YSeCl (Pmmn)

YSeCl was derived from YSCl (Pmmn; itself a constructed crystal) by replacing S by Se.

Structure relaxed by HSE06+D3 in the program VASP. Also run on that structure: RPA@r2SCAN (VASP). Relaxed separately: r2SCAN+D3(BJ) (VASP) and the machine-learned potential SevenNet-0+D3(BJ).

Computing times, on virtual CPUs of a shared Intel Xeon server
Method | k-points | One run
HSE06+D3 (VASP) | 4×3×2 | not given
r2SCAN+D3(BJ) (VASP) | 7×5×4 | not given
GLLB-SC (GPAW) | 7×5×4 | 95 s on 2 CPUs
MGGAC (VASP) | 7×5×4 | not given
MN15 (VASP) | 4×3×2 | not given
RPA@r2SCAN (VASP) | n/a | not given
HSE06+BSE (VASP) | 7×5×4 | not given
SevenNet-0+D3(BJ) | n/a | under 1 s on 1 CPU
One run is the wall time to compute the 6-atom cell from scratch, at fixed geometry with those k-points, plus any analysis of its bands, orbitals and charges, which differs between methods. Semilocal runs correct the energies, forces and stresses of HSE06+D3 (VASP) for a coarse k-mesh, and a single run's time leaves them out. The time of a method with +BSE in its name includes its semilocal bands and screening, but not the run whose gap it borrows. The RPA's time for a cell covers about twenty starts of its program, on the primitive cell and several k-meshes, which count as one run.

The RPA's numerical error is about 5 meV per atom in a crystal with a clear gap and 15 in one without, or at times three times that, so it doesn't resolve smaller differences. HSE06+D3 (VASP): In tests on layered crystals, this functional mostly had a layer's own lattice within 1%, but put the layers 2 to 3% too far apart. The HSE06+D3 k-mesh is coarse, which can put its gap about 0.05 eV off.

The crystal is orthorhombic (Pmmn). Its primitive cell in POSCAR format:
YSeCl
1.0
4.0444 0 0
0 5.6077 0
0 0 7.7279
Se Cl Y
2 2 2
Direct
0 0.5 0.1083
0.5 0 0.8917
0 0.5 0.624
0.5 0 0.376
0 0 0.1535
0.5 0.5 0.8465

Y has 2 Cl at 2.65 and 4 Se at 2.83 to 2.86 Å.

Property | Method and value
Band gap (eV) | HSE06+D3 gives 3.27, r2SCAN+D3(BJ) gives 2.70
Formation energy (eV/atom) | r2SCAN+D3(BJ) gives −2.421, RPA@r2SCAN gives −2.348, SevenNet-0+D3(BJ) gives −2.166
Volume per atom (Å³) | HSE06+D3 gives 29.21, r2SCAN+D3(BJ) gives 28.53, SevenNet-0+D3(BJ) gives 27.84
Bulk modulus (GPa) | SevenNet-0+D3(BJ) gives 28

In HSE06+D3 the valence edge is mainly Se p. MN15 typically makes a semiconductor's gap 1.1 eV too wide. The hybrid MN15 in the program VASP disagrees on the band gap, giving 4.59 eV. GLLB-SC in the program GPAW disagrees on the band gap, giving 4.25 eV. Excitons were added by the Bethe-Salpeter equation (HSE06+BSE, in VASP), on r2SCAN bands moved rigidly to the gap of HSE06+D3. In tests, such excitons' binding energies lay 10 to 90% above those of published calculations. The ions are held still. In a polar crystal their screening weakens the real binding, at times severalfold if it is well under 1 eV. The equation's k-mesh and limited bands can put its refractive index 5% off, or 10% near the absorption edge. HSE06's gap is often 1 to 3 eV too narrow in a wide-gap crystal, and about 1 eV in a thin film, which puts the excitons too low by as much, and an index up to 15% too high. In HSE06+BSE, the lowest direct exciton's binding energy is 0.49 eV and the mean refractive index at 589 nm is 2.44. The binding energy counts from the smallest direct gap, and that exciton is dark or weak.

At 0 K, SevenNet-0+D3(BJ) finds no imaginary vibration in a supercell of 24 atoms.